Relaxed point defects in LuGaO3 (Pnma)

Each is one defect in a periodic cell, named by the atoms that it adds and removes. Nearby atoms may have rearranged, and its site needn't be the most stable one. Unless it was free, the lattice is the bulk crystal's, which may come from another functional.

Lu in place of one O atom (Ga16Lu17O47, charge -1), loosely relaxed in r2SCAN:
80
Lattice="0 0 10.3525 -5.4981 -7.4937 5.1762 5.4981 -7.4937 5.1762" pbc="T T T"
O 0.23 -1.932 3.247
O 1.827 -4.179 3.528
O -0.839 -4.245 4.185
Lu 0.779 -5.621 4.947
Lu -0.478 -2.144 5.297
O 2.811 -5.62 5.727
Lu -1.722 -5.62 5.817
O -4.606 -8.072 6.229
O 1.142 -7.816 6.156
O 1.143 -3.424 6.157
O 3.807 -7.946 6.78
O -1.638 -7.755 6.868
O -1.638 -3.485 6.868
O -0.088 -5.62 7.268
Lu -3.148 -9.255 7.625
Lu 2.311 -9.334 7.634
Ga 5.414 -7.594 7.84
Ga 0.023 -7.465 7.829
Ga 0.023 -3.775 7.829
Lu 3.098 -5.62 7.879
O 1.713 -11.459 8.27
O 0.203 -9.31 8.352
Lu -2.425 -5.62 8.365
O 0.203 -1.93 8.352
O -3.878 -7.128 8.802
O 1.688 -7.058 8.805
O 1.688 -4.182 8.805
O -0.941 -11.67 9.332
O 4.338 -7.07 9.359
O -1.047 -7.069 9.485
O -1.046 -4.171 9.486
O -2.513 -9.369 9.712
O 2.896 -9.418 9.758
Ga 2.279 -11.23 10.115
Ga -2.623 -11.209 10.31
Lu 0.449 -5.62 10.27
Lu -0.429 -9.246 10.432
Ga -2.87 -7.578 10.442
Ga 2.759 -7.519 10.385
Lu -0.429 -1.995 10.432
Lu 0.352 -13.114 10.551
O -3.07 -5.62 10.876
O 2.56 -5.62 10.997
O -4.552 -8.107 11.194
O 0.891 -10.662 11.405
O 1.086 -7.91 11.355
O 1.086 -3.33 11.355
O 3.807 -8.058 11.935
O -1.679 -7.963 11.942
O -1.678 -3.278 11.942
O -1.692 -10.79 11.957
O -0.234 -5.62 12.305
O -0.244 -13.114 12.569
Lu 2.35 -9.479 12.801
Lu -3.188 -9.4 12.81
Ga 5.463 -7.54 12.824
Ga 0.049 -7.472 12.928
Ga 0.049 -3.769 12.928
Ga -0.084 -11.14 13.016
Lu -2.366 -5.62 13.029
Lu 3.243 -5.62 13.055
O -3.785 -7.275 13.447
O 0.229 -9.308 13.599
O 1.828 -7.063 13.879
O 1.62 -11.605 13.978
O -1.16 -11.664 14.536
O 4.557 -7.065 14.509
O -0.839 -6.996 14.537
O 2.986 -9.366 14.889
O -2.602 -9.317 14.934
Lu 0.291 -13.114 15.321
Ga -3.218 -7.504 15.291
Ga 2.876 -7.526 15.486
Ga -2.739 -11.215 15.562
Ga 2.629 -11.156 15.618
Lu -0.478 -9.097 15.65
O 0.946 -10.626 16.371
O -1.69 -10.677 17.111
O -0.253 -13.114 17.384
Ga -0.035 -11.195 18

Lu in place of one O atom (Ga16Lu17O47, charge +2, atomic moments summing to 0.9 μB), loosely relaxed in r2SCAN:
80
Lattice="0 0 10.3525 -5.4981 -7.4937 5.1762 5.4981 -7.4937 5.1762" pbc="T T T"
O 0.218 -1.936 3.229
O 1.796 -4.184 3.546
O -0.922 -4.264 4.22
Lu 0.872 -5.62 4.939
Lu -0.438 -2.069 5.293
Lu -1.65 -5.62 5.692
O 2.804 -5.62 5.758
O 1.115 -7.814 6.146
O 1.115 -3.426 6.146
O -4.567 -8.103 6.217
O 3.831 -7.999 6.766
O -1.704 -7.737 6.821
O -1.704 -3.505 6.821
O -0.197 -5.62 7.256
Lu 2.326 -9.338 7.64
Lu -3.152 -9.329 7.658
Ga 5.444 -7.552 7.789
Ga 0.025 -7.478 7.809
Ga 0.025 -3.763 7.81
Lu 3.156 -5.62 7.903
O 0.204 -9.324 8.36
Lu -2.343 -5.621 8.413
O 0.204 -1.917 8.36
O 1.62 -11.651 8.561
O -3.868 -7.113 8.773
O 1.692 -7.057 8.768
O 1.692 -4.183 8.768
O -1.032 -11.662 9.303
O 4.38 -7.058 9.327
O -1.043 -7.073 9.479
O -1.042 -4.167 9.479
O -2.52 -9.36 9.734
O 2.933 -9.396 9.74
Lu 0.271 -13.114 10.252
Ga -2.627 -11.189 10.34
Ga 2.323 -11.106 10.254
Lu 0.477 -5.62 10.293
Ga -2.871 -7.594 10.407
Ga 2.768 -7.511 10.354
Lu -0.427 -9.205 10.452
Lu -0.427 -2.036 10.452
O -3.009 -5.62 10.781
O 2.598 -5.62 10.933
O -4.49 -8.064 11.298
O 0.93 -10.632 11.392
O 1.08 -7.866 11.354
O 1.08 -3.374 11.354
O -1.668 -10.736 11.943
O 3.821 -8.04 11.907
O -1.742 -7.873 11.994
O -1.742 -3.367 11.994
O -0.224 -5.62 12.345
O -0.179 -13.114 12.366
Lu -3.173 -9.397 12.817
Lu 2.347 -9.406 12.835
Ga 0.022 -7.468 12.945
Ga 5.457 -7.544 12.86
Lu -2.402 -5.621 12.876
Ga 0.022 -3.773 12.945
Ga -0.054 -11.182 12.965
Lu 3.214 -5.62 12.993
O 0.219 -9.304 13.581
O -3.878 -7.083 13.738
O 1.63 -11.621 13.949
O 1.797 -7.056 13.898
O -1.118 -11.675 14.503
O 4.466 -7.073 14.479
O -0.921 -6.976 14.573
O 2.978 -9.375 14.91
O -2.565 -9.339 14.916
Lu 0.297 -13.114 15.353
Ga -3.175 -7.629 15.43
Ga -2.73 -11.223 15.53
Ga 2.871 -7.545 15.516
Ga 2.627 -11.14 15.583
Lu -0.438 -9.172 15.645
O 1.008 -10.67 16.474
O -1.676 -10.695 17.083
O -0.227 -13.114 17.425
Ga -0.041 -11.191 18.036

Lu in place of one O atom (Ga16Lu17O47, charge +4, atomic moments summing to 0.6 μB), loosely relaxed in r2SCAN:
80
Lattice="0 0 10.3525 -5.4981 -7.4937 5.1762 5.4981 -7.4937 5.1762" pbc="T T T"
Ga -0.046 -3.726 2.58
O 0.343 -1.874 3.192
O 1.593 -4.296 3.465
O -1.106 -4.138 4.203
Lu 0.375 -5.597 5.09
Ga 2.661 -3.742 5.073
Lu -0.498 -1.986 5.253
O -3.01 -5.594 5.6
O 2.521 -5.637 5.621
O -4.442 -8.023 6.1
O 0.979 -3.435 6.091
O 1.069 -7.881 6.185
O -1.719 -7.892 6.77
O 3.795 -7.89 6.846
O -1.777 -3.379 6.828
O -0.221 -5.621 7.211
Lu -3.127 -9.531 7.403
Lu 2.321 -9.343 7.637
Ga -5.463 -7.458 7.635
Lu 3.129 -5.593 7.661
Lu -2.386 -5.529 7.681
Ga -0.053 -11.163 7.834
Ga -0.024 -7.474 7.759
Ga -0.049 -3.739 7.751
Ga -0.052 -0.117 7.801
O 0.175 -9.285 8.372
O 0.165 -1.976 8.439
O 1.713 -4.147 8.654
O 1.59 -11.547 8.802
O 1.734 -6.996 8.75
O -1.13 -11.668 9.339
O -1.284 -6.988 9.293
O -1.118 -4.279 9.438
O -2.584 -9.457 9.539
O 5.169 -7.145 9.497
O 2.939 -9.308 9.725
Lu -3.57 -7.662 9.838
Lu 0.304 -13.163 10.115
Lu 0.701 -5.449 10.074
Ga 2.628 -11.146 10.387
Ga 2.62 -7.555 10.414
Lu -0.502 -9.434 10.452
Lu -0.463 -1.941 10.478
O 2.764 -5.642 10.876
Ga -1.516 -6.452 11.008
O -3.178 -5.699 11.093
O 1.071 -3.435 11.248
O 0.917 -7.837 11.267
O 1.068 -10.708 11.402
O -4.512 -8.255 11.532
O -1.744 -10.825 11.855
O -1.673 -8.041 11.92
O 3.75 -7.956 11.931
O -1.721 -3.326 11.982
O -0.235 -13.114 12.21
O -0.365 -5.653 12.197
Ga 0.007 -11.288 12.892
Lu -3.17 -9.446 12.852
Lu 2.337 -9.339 12.903
Ga -0.008 -7.585 13.004
Lu 3.122 -5.714 13.077
Lu -2.483 -5.508 13.369
O 0.209 -9.432 13.56
O 1.655 -7.154 13.888
O -3.854 -7.105 13.929
O 1.59 -11.903 14.026
O -1.187 -11.71 14.329
O -1.08 -7.027 14.52
O 4.374 -7.179 14.557
O -2.499 -9.356 14.952
O 2.895 -9.426 14.988
Ga -2.682 -11.201 15.402
Ga 2.679 -11.274 15.542
Ga -2.798 -7.521 15.51
Ga 2.72 -7.53 15.531
Lu -0.359 -9.269 15.641
Lu 0.043 -12.759 15.686
O 1.026 -10.793 16.54
O -1.567 -10.878 16.972
O -0.207 -13.163 17.758

Ga in place of one O atom (Ga17Lu16O47, charge +1), loosely relaxed in r2SCAN:
80
Lattice="0 0 10.3525 -5.4981 -7.4937 5.1762 5.4981 -7.4937 5.1762" pbc="T T T"
O 0.162 -2.006 3.172
O 1.636 -4.245 3.498
O -1.107 -4.206 4.225
Lu 0.413 -5.616 5.089
Ga 2.717 -3.742 5.113
Lu -0.491 -2.015 5.27
O -3.032 -5.643 5.688
O 2.548 -5.615 5.723
O -4.45 -7.999 6.123
O 1.029 -3.375 6.125
O 1.056 -7.881 6.156
O 3.827 -7.881 6.764
O -1.754 -3.385 6.808
O -1.781 -7.883 6.889
O -0.259 -5.634 7.171
Lu -3.21 -9.56 7.457
Lu 2.367 -9.304 7.659
Ga -0.007 -11.203 7.761
Ga -5.466 -7.516 7.779
Ga 0.04 -7.482 7.77
Lu 3.191 -5.651 7.807
Lu -2.381 -5.622 7.776
Ga -0.02 -3.78 7.776
O 0.222 -9.352 8.344
O 0.194 -1.931 8.335
O 1.782 -7.073 8.702
O 1.706 -4.204 8.694
O 1.608 -11.664 8.797
O -1.116 -11.677 9.318
O 4.423 -7.019 9.372
O -1.128 -4.303 9.373
Ga -3.7 -7.799 9.489
O -0.682 -7.109 9.504
O -2.605 -9.405 9.563
O 2.926 -9.387 9.761
Lu 0.312 -13.137 10.19
Lu 0.576 -5.525 10.236
Ga 2.773 -7.496 10.34
Ga 2.641 -11.216 10.383
Lu -0.438 -9.308 10.426
Lu -0.43 -1.869 10.439
Ga -2.114 -6.737 10.643
O 2.621 -5.609 10.949
O 1.046 -3.379 11.246
O -4.546 -8.046 11.261
O 1.038 -10.757 11.362
O 1.112 -7.939 11.379
O -3.081 -5.339 11.353
O -1.705 -10.748 11.875
O 3.803 -7.968 11.943
O -1.654 -3.166 11.914
O -1.639 -7.938 12.009
O -0.19 -13.107 12.29
O -0.353 -5.644 12.26
Lu -3.176 -9.359 12.777
Lu 2.332 -9.344 12.812
Ga -0.004 -11.239 12.912
Ga 5.455 -7.543 12.903
Ga -0.08 -3.798 12.894
Ga 0.014 -7.493 12.958
Lu 3.134 -5.648 13.056
Lu -2.388 -5.611 13.347
O 0.233 -9.388 13.56
O -3.858 -7.134 13.902
O 1.655 -7.054 13.931
O 1.646 -11.828 14.003
O -1.08 -11.687 14.461
O 4.404 -7.103 14.513
O -1.059 -7.085 14.608
O -2.528 -9.374 14.912
O 2.941 -9.366 14.901
Ga -2.691 -11.247 15.434
Lu 0.311 -13.008 15.516
Ga -2.798 -7.545 15.548
Ga 2.74 -7.497 15.515
Ga 2.72 -11.186 15.563
Lu -0.39 -9.298 15.623
O 1.02 -10.718 16.507
O -1.639 -10.823 17.037
O -0.234 -13.127 17.578

Ga in place of one O atom (Ga17Lu16O47, charge +3), loosely relaxed in r2SCAN:
80
Lattice="0 0 10.3525 -5.4981 -7.4937 5.1762 5.4981 -7.4937 5.1762" pbc="T T T"
O 0.196 -1.934 3.206
O 1.712 -4.19 3.562
O -1.139 -4.281 4.308
Lu 0.674 -5.62 4.956
Lu -0.393 -1.852 5.304
Ga -1.894 -5.618 5.596
O 2.641 -5.62 5.781
O 1.058 -7.878 6.133
O 1.058 -3.362 6.133
O -4.458 -7.987 6.183
O -1.736 -8.009 6.736
O -1.736 -3.23 6.733
O 3.844 -7.939 6.768
O -0.471 -5.62 6.957
Lu 2.331 -9.292 7.592
Lu -3.154 -9.435 7.708
Ga -0.045 -7.499 7.73
Ga -0.046 -3.741 7.73
Ga -0.011 -11.221 7.78
Ga 5.478 -7.519 7.779
Ga -0.01 -0.019 7.78
Lu 3.169 -5.619 7.895
Lu -2.427 -5.621 8.26
O 0.216 -9.354 8.362
O 0.215 -1.886 8.362
O 1.624 -7.011 8.709
O 1.624 -4.226 8.708
O 1.662 -11.708 8.822
O -3.871 -7.128 8.799
O -1.058 -11.686 9.356
O -1.08 -7.057 9.359
O 4.411 -7.045 9.353
O -1.08 -4.183 9.359
O 2.983 -9.266 9.666
O -2.529 -9.374 9.794
Lu 0.356 -13.113 10.243
Ga 2.579 -10.937 10.303
Ga 2.729 -7.459 10.334
Lu 0.395 -5.619 10.279
Ga 2.729 -3.781 10.334
Ga -2.679 -11.236 10.352
Ga -2.803 -7.553 10.394
Lu -0.398 -9.304 10.453
Lu -0.398 -1.935 10.454
O -2.971 -5.62 10.816
O 2.526 -5.62 10.924
O 1.051 -7.891 11.333
O 1.05 -3.349 11.333
O 1.039 -10.746 11.358
O -4.429 -7.954 11.387
O -1.655 -10.795 11.944
O 3.805 -7.9 11.943
O -1.725 -7.887 12.002
O -1.724 -3.353 12.002
O -0.152 -13.114 12.353
O -0.256 -5.62 12.403
Lu -3.167 -9.443 12.769
Lu 2.345 -9.299 12.886
Ga -0.018 -7.479 12.94
Lu -2.435 -5.62 12.928
Ga -0.019 -3.761 12.94
Ga -0.02 -11.214 12.955
Lu 3.196 -5.62 12.99
O 0.197 -9.305 13.558
O 1.714 -7.05 13.914
O 1.628 -11.607 13.974
O -3.836 -7.024 13.999
O -1.086 -11.687 14.529
O 4.44 -7.048 14.532
O -1.139 -6.959 14.661
O -2.515 -9.467 14.843
O 2.97 -9.36 14.971
Lu 0.329 -13.113 15.426
Ga -2.918 -7.794 15.48
Ga 2.819 -7.497 15.528
Ga 2.696 -11.181 15.569
Lu -0.393 -9.388 15.656
O 1.069 -10.78 16.563
O -1.693 -10.833 17.12
O -0.162 -13.114 17.535

Ga in place of one O atom (Ga17Lu16O47, charge +5), loosely relaxed in r2SCAN:
80
Lattice="0 0 10.3525 -5.4981 -7.4937 5.1762 5.4981 -7.4937 5.1762" pbc="T T T"
O 0.174 -1.679 3.38
O 1.628 -4.13 3.471
O -1.113 -4.116 4.245
Lu 0.352 -5.626 5.053
Ga 2.691 -3.743 5.102
Ga 2.72 -7.493 5.176
O 2.49 -5.604 5.589
Lu -0.684 -2.081 5.568
O -3.046 -5.645 5.68
O -4.414 -8.079 6.135
O 1.061 -3.293 6.112
O 1.072 -7.866 6.201
O -1.733 -7.913 6.809
O -1.829 -3.407 6.848
O 3.738 -7.783 6.94
O -0.242 -5.607 7.15
Lu -3.081 -9.604 7.316
Lu 2.326 -9.314 7.678
Lu 3.008 -5.593 7.655
Ga -0.022 -11.185 7.779
Ga -0.027 -7.466 7.78
Lu -2.416 -5.54 7.782
Ga -0.004 -3.811 7.775
O 0.139 -1.895 8.189
O 0.175 -9.309 8.365
O 1.669 -4.143 8.717
O 1.617 -11.602 8.771
O 1.676 -6.992 8.8
O -4.09 -6.79 8.777
O -1.126 -11.627 9.327
O -1.102 -6.854 9.329
O -1.068 -4.096 9.399
O -2.509 -9.368 9.527
Ga -4.026 -8.423 9.627
O 2.896 -9.31 9.77
Lu 0.315 -13.087 10.125
Lu 0.433 -5.469 10.282
Lu -0.394 -1.935 10.324
Ga 2.594 -11.223 10.386
Lu -0.439 -9.477 10.465
Ga 2.474 -7.554 10.46
Ga -2.234 -6.989 10.709
O 2.546 -5.678 10.964
O -2.987 -5.442 11.179
O -4.502 -7.849 11.272
O 1.019 -3.395 11.3
O 1.006 -10.826 11.378
O 0.928 -8.002 11.385
O -1.761 -10.836 11.905
O 3.762 -7.939 11.895
O -1.669 -8.091 11.991
O -1.628 -3.152 11.982
O -0.301 -13.109 12.209
O -0.367 -5.66 12.33
Ga 0.014 -14.905 12.664
Ga -0.054 -11.298 12.943
Lu -3.159 -9.435 12.92
Lu 2.239 -9.389 12.941
Ga -0.069 -3.767 12.935
Ga -0.043 -7.515 12.983
Ga 5.443 -7.495 12.959
Lu 3.105 -5.654 13.078
Lu -2.394 -5.555 13.315
O 0.121 -9.438 13.581
O -3.833 -7.145 13.897
O 1.639 -7.117 13.899
O 1.675 -11.633 13.985
O -1.144 -12.01 14.401
O -1.1 -7.078 14.57
O 4.409 -7.127 14.576
O -2.533 -9.446 15.014
O 2.94 -9.326 14.999
Ga -2.647 -11.372 15.419
Ga -2.778 -7.518 15.529
Lu 0.444 -12.898 15.595
Ga 2.772 -11.152 15.578
Lu -0.367 -9.267 15.669
O 1.037 -10.798 16.508
O -1.579 -10.912 16.984
O -0.226 -13.135 17.637

Ga in place of one O atom (Ga17Lu16O47, charge -1), loosely relaxed in r2SCAN:
80
Lattice="0 0 10.3525 -5.4981 -7.4937 5.1762 5.4981 -7.4937 5.1762" pbc="T T T"
O 0.222 -1.893 3.161
O 1.735 -4.188 3.552
O -0.949 -4.157 4.164
Lu 0.445 -5.621 5.066
Ga 2.778 -7.48 5.166
Lu -0.398 -1.952 5.237
O 2.552 -5.619 5.761
Ga -2.639 -5.624 6.026
O -4.482 -8.116 6.195
O 1.083 -7.885 6.156
O 1.082 -3.353 6.156
O -1.578 -8.179 6.807
O 3.812 -7.914 6.771
O -1.578 -3.059 6.802
O -0.339 -5.62 7.162
Lu 2.314 -9.316 7.629
Lu -3.136 -9.429 7.658
Ga -5.479 -7.501 7.735
Ga -0.041 -0.055 7.721
Ga -0.049 -7.506 7.753
Lu 3.17 -5.62 7.843
Ga -0.05 -3.733 7.752
O 0.239 -9.343 8.414
O 0.238 -1.895 8.414
Lu -2.3 -5.621 8.482
O 1.623 -11.584 8.573
O 1.673 -7.034 8.716
O 1.673 -4.205 8.715
O -3.865 -7.084 8.848
O -1.062 -11.674 9.343
O 4.419 -7.034 9.311
O -1.014 -7.116 9.477
O -1.014 -4.123 9.475
O 2.969 -9.323 9.704
O -2.548 -9.38 9.762
Lu 0.387 -13.105 10.101
Ga -2.723 -11.252 10.343
Ga 2.602 -11.095 10.28
Ga 2.761 -7.475 10.309
Lu 0.459 -5.619 10.268
Ga 2.762 -3.766 10.308
Lu -0.43 -9.282 10.469
Ga -2.832 -7.563 10.455
Lu -0.431 -1.961 10.469
O 2.566 -5.62 10.91
O -3.014 -5.62 10.969
O -4.492 -8.021 11.31
O 1.072 -7.859 11.317
O 1.071 -3.384 11.315
O 1.015 -10.626 11.368
O -1.687 -10.822 11.947
O 3.781 -7.849 11.935
O -1.712 -7.96 11.978
O -1.713 -3.283 11.978
O -0.192 -13.115 12.242
O -0.251 -5.621 12.312
Lu -3.185 -9.418 12.804
Lu 2.361 -9.304 12.833
Ga 0.019 -11.233 12.913
Ga 0.019 -7.475 12.926
Ga 0.021 -3.765 12.926
Lu 3.166 -5.619 13.005
Lu -2.346 -5.618 13.164
O 0.223 -9.348 13.514
O -3.875 -7.147 13.747
O 1.735 -7.051 13.905
O 1.633 -11.651 14.024
O -1.079 -11.703 14.487
O -0.95 -7.084 14.518
O 4.439 -7.053 14.522
O -2.53 -9.411 14.879
O 2.951 -9.353 14.936
Lu 0.341 -13.115 15.431
Ga -2.909 -7.642 15.451
Ga 2.665 -11.17 15.63
Lu -0.4 -9.282 15.59
O 1.006 -10.709 16.485
O -1.716 -10.882 17.108
O -0.223 -13.112 17.509
Ga -0.04 -11.182 18.07

Ga in place of one O atom (Ga17Lu16O47, charge -3), loosely relaxed in r2SCAN:
80
Lattice="0 0 10.3525 -5.4981 -7.4937 5.1762 5.4981 -7.4937 5.1762" pbc="T T T"
O 0.194 -2.05 3.13
O 1.673 -4.287 3.601
O -1.07 -4.241 4.181
Lu 0.38 -5.65 5.095
Ga 2.739 -7.469 5.198
Ga 2.803 -3.841 5.23
Lu -0.341 -1.778 5.2
Ga -2.762 -7.567 5.284
O -2.891 -5.581 5.597
O 2.471 -5.635 5.85
O -4.581 -7.87 5.855
O 1.048 -7.914 6.17
O 1.055 -3.304 6.151
O -1.537 -8.234 6.622
O -1.62 -3.128 6.679
O 3.788 -7.893 6.811
O -0.283 -5.608 7.192
Lu 2.287 -9.303 7.629
Lu -2.388 -5.048 7.64
Ga 5.454 -7.497 7.695
Ga 0.069 -3.7 7.75
Lu -3.117 -9.562 7.795
Ga -0.168 -7.521 7.793
Lu 3.153 -5.654 7.938
O 0.204 -9.415 8.403
Ga -3.546 -7.055 8.447
O 0.216 -1.907 8.437
O 1.675 -11.664 8.733
O 1.671 -7.087 8.715
O 1.681 -4.217 8.737
O -1.043 -11.778 9.373
O 4.322 -7.033 9.444
O -1.082 -4.153 9.359
O -0.764 -7.255 9.604
O 2.993 -9.335 9.685
O -2.462 -9.573 9.822
Lu 0.433 -13.185 10.209
Ga 2.754 -11.142 10.248
Lu 0.415 -5.586 10.198
Ga 2.704 -7.491 10.365
Ga -2.628 -7.304 10.398
Lu -0.395 -9.36 10.489
Lu -0.422 -1.928 10.494
O 2.482 -5.609 10.946
O -3.003 -5.472 11.196
O 1.062 -3.351 11.302
O 1.151 -10.8 11.365
O 1.128 -7.975 11.409
O -4.499 -7.96 11.467
O -1.692 -10.752 12.009
O -1.702 -7.893 11.985
O 3.766 -7.863 12.003
O -1.682 -3.23 11.963
O -0.383 -13.005 12.166
O -0.254 -5.635 12.289
Lu -3.171 -9.305 12.795
Ga -0.033 -11.251 12.916
Lu 2.337 -9.296 12.883
Ga -0.009 -7.464 12.93
Ga -0.017 -3.825 12.92
Ga 5.466 -7.53 12.992
Lu 3.161 -5.642 13.021
Lu -2.355 -5.659 13.203
O 0.169 -9.327 13.45
O -3.778 -7.119 13.906
O 1.668 -7.063 13.942
O 1.677 -11.366 13.968
O -1.037 -11.703 14.546
O 4.364 -7.032 14.528
O -1.04 -7.086 14.553
O -2.509 -9.417 14.875
O 2.957 -9.32 14.985
Lu 0.412 -13.146 15.456
Ga -2.743 -11.233 15.522
Ga 2.731 -11.23 15.617
Lu -0.356 -9.417 15.559
O 1.058 -10.738 16.563
O -1.676 -10.941 17.13
O -0.196 -13.143 17.575
Ga -0.001 -11.262 18.127

Ga in place of one O atom (Ga17Lu16O47, charge +2, atomic moments summing to 0.9 μB), loosely relaxed in r2SCAN:
80
Lattice="0 0 10.3525 -5.4981 -7.4937 5.1762 5.4981 -7.4937 5.1762" pbc="T T T"
Ga -0.023 -0.04 2.599
O 0.191 -1.941 3.21
O 1.734 -4.192 3.56
O -1.052 -4.275 4.252
Lu 0.648 -5.62 4.964
Ga 2.817 -7.495 5.186
Lu -0.399 -1.87 5.301
Ga -1.993 -5.619 5.553
O 2.634 -5.62 5.791
O 1.069 -7.885 6.142
O 1.069 -3.355 6.142
O -4.483 -8.058 6.215
O -1.672 -8.125 6.792
O 3.828 -7.944 6.781
O -1.672 -3.115 6.791
O -0.525 -5.62 6.933
Lu 2.335 -9.322 7.619
Lu -3.158 -9.477 7.705
Ga -0.053 -7.517 7.727
Ga -0.053 -3.723 7.727
Ga -0.006 -11.221 7.781
Ga -0.005 -0.019 7.781
Lu 3.172 -5.619 7.891
Lu -2.427 -5.62 8.242
O 0.237 -9.364 8.386
O 0.237 -1.876 8.386
O 1.621 -7.012 8.705
O 1.622 -4.226 8.705
O 1.663 -11.686 8.774
O -3.876 -7.118 8.793
O 4.407 -7.046 9.343
O -1.046 -11.688 9.371
O -1.084 -7.05 9.358
O -1.083 -4.19 9.358
O 2.968 -9.292 9.702
O -2.529 -9.377 9.785
Lu 0.381 -13.113 10.221
Ga 2.728 -7.464 10.328
Lu 0.402 -5.62 10.263
Ga 2.728 -3.775 10.329
Ga -2.681 -11.239 10.362
Ga 2.567 -10.982 10.372
Ga -2.812 -7.558 10.382
Lu -0.406 -9.286 10.459
Lu -0.406 -1.954 10.459
O -2.98 -5.62 10.814
O 2.533 -5.62 10.906
O 1.045 -7.865 11.33
O 1.044 -3.375 11.331
O 1.015 -10.676 11.39
O -4.441 -7.957 11.369
O 3.802 -7.855 11.949
O -1.67 -10.79 11.958
O -1.729 -7.888 11.982
O -1.728 -3.353 11.982
O -0.146 -13.114 12.329
O -0.258 -5.62 12.353
Lu -3.163 -9.413 12.796
Lu 2.341 -9.256 12.881
Ga -0.023 -7.461 12.948
Lu -2.425 -5.62 12.921
Ga -0.023 -3.779 12.948
Ga -0.023 -11.2 12.951
Lu 3.201 -5.62 12.982
O 0.191 -9.298 13.562
O 1.735 -7.048 13.912
O 1.623 -11.615 13.968
O -3.835 -7.046 13.951
O -1.09 -11.686 14.52
O 4.452 -7.046 14.548
O -1.052 -6.965 14.604
O -2.531 -9.441 14.878
O 2.969 -9.357 14.961
Lu 0.327 -13.114 15.427
Ga -2.93 -7.751 15.548
Ga 2.686 -11.176 15.557
Lu -0.399 -9.369 15.653
O 1.056 -10.776 16.545
O -1.696 -10.878 17.126
O -0.159 -13.114 17.533

Ga in place of one O atom (Ga17Lu16O47, charge +4, atomic moments summing to 0.7 μB), loosely relaxed in r2SCAN:
80
Lattice="0 0 10.3525 -5.4981 -7.4937 5.1762 5.4981 -7.4937 5.1762" pbc="T T T"
O 0.198 -1.937 3.203
O 1.709 -4.183 3.557
O -1.171 -4.296 4.334
Lu 0.719 -5.62 4.936
Lu -0.386 -1.863 5.295
Ga -1.753 -5.618 5.621
O 2.673 -5.62 5.768
O 1.05 -7.864 6.13
O 1.049 -3.376 6.13
O -4.469 -7.967 6.173
O -1.802 -7.865 6.737
O -1.802 -3.377 6.735
O 3.85 -7.937 6.756
O -0.435 -5.62 6.978
Lu 2.334 -9.274 7.582
Lu -3.157 -9.394 7.712
Ga -0.026 -7.486 7.747
Ga -0.026 -3.754 7.747
Ga -0.022 -11.214 7.768
Ga 5.476 -7.514 7.78
Lu 3.175 -5.619 7.899
Lu -2.418 -5.621 8.307
O 0.207 -9.346 8.352
O 0.206 -1.894 8.352
O 1.635 -7.012 8.711
O 1.636 -4.226 8.711
O -3.874 -7.133 8.807
O 1.645 -11.747 8.854
O -1.082 -11.678 9.327
O -1.067 -7.061 9.374
O 4.413 -7.048 9.352
O -1.066 -4.179 9.374
O 2.994 -9.269 9.653
O -2.533 -9.367 9.8
Lu 0.28 -13.114 10.231
Ga -2.676 -11.223 10.345
Ga 2.55 -10.918 10.275
Ga 2.739 -7.465 10.337
Lu 0.41 -5.62 10.289
Ga 2.739 -3.774 10.338
Ga -2.806 -7.555 10.407
Lu -0.398 -9.299 10.451
Lu -0.398 -1.941 10.451
O -2.966 -5.62 10.805
O 2.539 -5.62 10.928
O 1.029 -10.766 11.349
O 1.061 -7.9 11.329
O 1.061 -3.339 11.33
O -4.426 -7.962 11.398
O -1.648 -10.796 11.933
O 3.813 -7.962 11.927
O -1.729 -7.878 12.021
O -1.728 -3.361 12.02
O -0.14 -13.113 12.358
O -0.25 -5.62 12.416
Lu -3.165 -9.46 12.759
Lu 2.341 -9.34 12.888
Ga -0.007 -7.482 12.921
Ga 5.476 -7.52 12.944
Lu -2.436 -5.62 12.929
Ga -0.007 -3.757 12.921
Ga -0.022 -11.218 12.956
Lu 3.186 -5.62 12.99
O 0.198 -9.302 13.556
O 1.71 -7.057 13.909
O 1.625 -11.6 13.982
O -3.852 -6.987 14.031
O -1.085 -11.685 14.528
O 4.416 -7.056 14.503
O -1.171 -6.942 14.688
O -2.504 -9.464 14.83
O 2.966 -9.367 14.976
Lu 0.327 -13.113 15.424
Ga -2.946 -7.814 15.452
Ga 2.822 -7.51 15.521
Ga 2.692 -11.179 15.583
Lu -0.386 -9.378 15.648
O 1.073 -10.772 16.574
O -1.685 -10.772 17.103
O -0.177 -13.114 17.528
